Relaxed surfaces of In2ZnGeN4 (Pmn21)

Miller indices refer to the conventional cell with roughly a = 6.7 Å, b = 5.8 Å, c = 5.5 Å. A slab's termination, or an adsorbate's site, needn't be the most stable one. Unless it was free, the lattice is the bulk crystal's, which may come from another functional.

A (110) slab (6 Ge, 12 In, 24 N and 6 Zn atoms), relaxed in r2SCAN:
48
Lattice="5.4573 0 0 0 8.9033 0 0 0 26.7308" pbc="T T F"
N 0.741 2.097 7.238
Zn 2.602 1.736 7.473
N 3.299 8.812 7.628
In 5.336 0.266 7.671
N 0.603 4.928 8.327
In 2.669 5.031 8.345
Ge 0.05 3.188 8.537
N 3.619 3.166 8.497
Ge 2.739 8.244 9.29
N 0.876 8.28 9.334
In 0.014 6.392 9.739
N 3.316 6.501 9.717
N 0.558 2.532 10.286
In 2.734 2.477 10.396
N 3.426 0.47 10.631
Zn 0.017 0.583 10.776
Zn 2.732 5.747 11.612
N 0.698 5.866 11.713
In 0.015 3.846 11.903
N 3.301 3.778 12.022
N 0.571 8.739 12.643
In 2.736 8.856 12.584
Ge 0.002 6.985 13.018
N 3.599 6.955 12.987
N 0.87 3.189 13.744
Ge 2.73 3.16 13.713
In 0.007 1.288 14.147
N 3.3 1.405 14.088
N 0.572 6.367 14.709
In 2.744 6.298 14.828
N 3.427 4.278 15.018
Zn 0.004 4.397 15.119
Zn 2.746 0.657 15.954
N 0.697 0.771 16.1
In 0.005 7.667 16.335
N 3.287 7.613 16.445
N 0.588 3.643 17.014
In 2.743 3.752 16.992
Ge 0.01 1.9 17.441
N 3.605 1.864 17.397
N 0.89 6.978 18.233
Ge 2.779 6.956 18.194
In 5.397 5.113 18.386
N 3.331 5.217 18.404
In 2.607 0.975 19.06
N 0.57 1.332 19.102
Zn 5.331 8.409 19.258
N 3.47 8.048 19.493

A (100) slab (4 Ge, 8 In, 16 N and 4 Zn atoms), relaxed in r2SCAN with the first 16 atoms held:
32
Lattice="5.4573 0 0 0 5.8128 0 0 0 26.2545" pbc="T T F"
N 3.421 0.743 10.542
Zn 0.004 0.913 10.542
Ge 2.724 4.831 10.542
N 0.864 4.877 10.542
N 3.293 3.965 12.115
In 2.729 1.879 12.216
In 0 3.934 12.24
N 0.564 1.847 12.341
N 3.593 0.935 13.914
Ge 5.453 0.981 13.914
Zn 2.732 4.9 13.914
N 0.692 5.07 13.914
N 0.564 1.847 15.487
In 2.729 1.879 15.612
In 0 3.934 15.588
N 3.293 3.965 15.712
N 3.637 0.927 7.147
N 0.753 5.031 7.133
Zn 2.642 5.105 7.414
Ge 5.356 0.735 7.474
N 0.61 1.853 8.762
In 2.767 1.907 8.807
In 0.018 3.903 8.789
N 3.32 3.968 8.98
N 3.425 0.73 17.326
Zn 0.001 0.908 17.337
Ge 2.729 4.813 17.308
N 0.861 4.879 17.325
N 3.309 3.914 18.819
In 2.568 1.925 18.871
In 5.383 3.738 18.862
N 0.524 1.768 19.095

A (210) slab (8 Ge, 16 In, 32 N and 8 Zn atoms), relaxed in r2SCAN:
64
Lattice="5.4573 0 0 0 13.4401 0 0 0 24.3478" pbc="T T F"
N 0.528 10.897 7.218
N 0.873 7.618 7.295
N 0.743 1.071 7.397
In 2.555 10.891 7.418
N 0.58 4.077 7.468
In 2.631 4.156 7.464
Zn 2.605 0.868 7.725
Ge 2.567 7.567 7.685
N 3.462 9.075 8.144
Zn 0.023 9.236 8.092
In 0.02 5.955 8.234
N 3.338 6.009 8.234
In 0.029 12.696 8.162
Ge 0.052 2.494 8.261
N 3.624 2.5 8.25
N 3.342 12.608 8.45
N 0.566 2.489 10.122
N 0.882 12.648 10.219
In 2.731 2.464 10.264
N 0.695 6.08 10.314
N 0.589 9.1 10.292
In 2.743 9.236 10.253
Ge 2.729 12.592 10.252
Zn 2.716 5.918 10.361
N 3.443 0.645 11.102
Zn 0.029 0.778 11.145
In 0.018 4.255 11.194
N 3.605 7.531 11.178
Ge 0.017 7.572 11.185
In 0.034 10.983 11.194
N 3.326 11.068 11.165
N 3.306 4.233 11.351
N 0.577 7.515 12.996
N 0.597 0.68 13.183
In 2.763 0.766 13.153
N 0.876 4.218 13.17
Ge 2.745 4.176 13.163
In 2.747 7.493 13.154
Zn 2.758 10.971 13.203
N 0.714 11.103 13.246
N 3.424 5.668 14.034
Zn 5.445 5.83 13.986
In 0.014 2.512 14.095
N 3.318 2.648 14.056
In 0.002 9.284 14.083
N 3.61 12.54 14.129
Ge 0 12.596 14.095
N 3.295 9.259 14.226
N 0.613 12.58 15.898
N 0.61 5.739 16.114
In 2.749 5.793 16.114
N 0.896 9.248 16.098
Ge 2.781 9.254 16.087
N 0.734 2.673 16.204
In 2.758 12.492 16.186
Zn 2.752 2.512 16.256
Zn 5.333 10.88 16.623
Ge 5.296 4.181 16.662
In 5.283 0.857 16.93
In 5.36 7.592 16.884
N 3.309 7.671 16.88
N 3.471 10.677 16.951
N 3.256 0.851 17.129
N 3.601 4.13 17.053

A (010) slab (4 Ge, 8 In, 16 N and 4 Zn atoms), relaxed in r2SCAN:
32
Lattice="5.4573 0 0 0 6.744 0 0 0 23.911" pbc="T T F"
N 3.269 1.6 7.201
N 3.269 5.144 7.201
In 5.306 1.673 7.416
In 5.306 5.071 7.416
Ge 2.766 0 7.98
Zn 2.741 3.372 8.019
N 0.898 0 8.111
N 0.724 3.372 8.312
N 3.444 0 9.78
Zn 0.019 0 10.025
N 3.626 3.372 9.987
Ge 0.015 3.372 10.077
In 2.766 1.671 10.898
N 0.599 1.794 10.904
N 0.599 4.95 10.904
In 2.766 5.073 10.898
N 3.327 1.578 13.007
In 0.037 1.701 13.013
In 0.037 5.043 13.013
N 3.327 5.166 13.007
Ge 2.743 0 13.834
N 0.897 0 13.924
Zn 2.748 3.372 13.886
N 0.715 3.372 14.131
N 3.453 0 15.599
N 3.626 3.372 15.8
Zn 0.012 0 15.892
Ge 0.037 3.372 15.931
In 2.578 1.699 16.495
In 2.578 5.045 16.495
N 0.541 1.772 16.71
N 0.541 4.972 16.71

A (230) slab (14 Ge, 28 In, 56 N and 14 Zn atoms), relaxed in r2SCAN:
112
Lattice="5.4573 0 0 0 23.3342 0 0 0 27.6904" pbc="T T F"
N 3.305 0.391 7.217
In 5.331 0.743 7.306
N 0.754 2.615 7.265
Zn 2.611 2.197 7.437
Ge 0.056 3.439 8.743
N 3.627 3.427 8.701
Ge 2.759 22.76 8.697
N 3.267 20.993 8.839
N 0.887 22.864 8.754
N 0.612 5.185 8.882
In 2.678 5.281 8.919
N 3.307 9.124 8.94
In 5.345 9.463 9.05
N 0.746 11.346 8.955
In 5.308 21.082 9.026
Zn 2.607 10.942 9.121
N 3.428 0.361 10.246
N 0.568 2.457 10.334
Zn 0.017 0.48 10.426
In 2.747 2.369 10.425
Ge 0.055 12.176 10.434
N 3.623 12.162 10.394
Zn 2.727 19.887 10.423
In 0.023 6.35 10.548
N 3.325 6.463 10.549
N 0.885 8.283 10.517
Ge 2.748 8.253 10.465
N 0.601 13.931 10.534
In 2.668 14.022 10.567
N 3.252 17.918 10.577
N 0.705 20.031 10.666
In 5.294 18.115 10.75
N 3.433 9.112 11.998
N 0.564 11.209 12.031
In 2.74 11.126 12.129
Ge 2.735 17.031 12.103
N 3.608 20.855 12.13
N 0.587 22.683 12.112
In 2.759 22.8 12.058
In 0.023 3.44 12.174
Zn 0.027 9.193 12.166
In 0.01 15.074 12.215
N 3.313 15.226 12.183
N 0.874 17.018 12.201
Ge 0.001 20.906 12.199
N 3.309 3.346 12.272
Zn 2.742 5.357 12.26
N 0.707 5.459 12.385
N 3.427 17.839 13.646
N 0.583 19.946 13.715
N 3.307 0.609 13.832
N 0.88 2.431 13.849
Ge 2.741 2.406 13.809
N 3.608 6.285 13.841
In 2.745 8.226 13.818
Zn 0.003 17.924 13.821
In 2.759 19.87 13.806
In 0.016 0.49 13.873
Ge 0.012 6.309 13.881
N 0.579 8.107 13.858
In 0.03 12.179 13.885
Zn 2.731 14.126 13.869
N 3.312 12.104 13.975
N 0.699 14.211 14.044
N 3.436 3.257 15.305
Zn 0.013 3.359 15.43
N 0.58 5.37 15.418
In 2.752 5.276 15.516
Ge 2.729 11.144 15.491
N 3.603 15.032 15.489
N 0.584 16.824 15.507
In 2.739 16.976 15.475
Zn 2.756 22.857 15.525
In 0.03 9.25 15.633
N 3.316 9.367 15.578
N 0.88 11.195 15.56
Ge 0.006 15.019 15.587
In 0.011 20.923 15.562
N 3.293 20.841 15.659
N 0.705 22.938 15.692
In 2.566 13.935 16.94
N 3.434 12.019 17.025
N 0.596 2.253 17.142
In 2.751 2.366 17.142
N 0.523 14.132 17.113
In 5.396 18.028 17.123
N 3.614 0.433 17.173
Ge 0.019 0.463 17.225
N 3.33 18.119 17.156
In 0.019 6.347 17.265
Zn 2.746 8.236 17.264
Zn 5.456 12.163 17.267
N 0.894 19.888 17.296
Ge 2.784 19.874 17.256
N 3.297 6.259 17.356
N 0.7 8.355 17.444
Zn 5.336 21.108 18.569
In 2.617 22.586 18.641
In 2.579 10.968 18.665
N 3.475 20.704 18.736
In 5.407 3.435 18.771
N 3.341 3.531 18.808
N 0.579 22.926 18.75
Ge 2.785 5.277 18.948
N 3.616 9.186 18.936
N 0.538 11.057 18.852
N 0.898 5.289 18.989
Ge 0.03 9.29 18.993
Zn 5.339 6.519 20.253
N 3.483 6.101 20.426
In 2.603 7.973 20.385
N 0.576 8.325 20.473
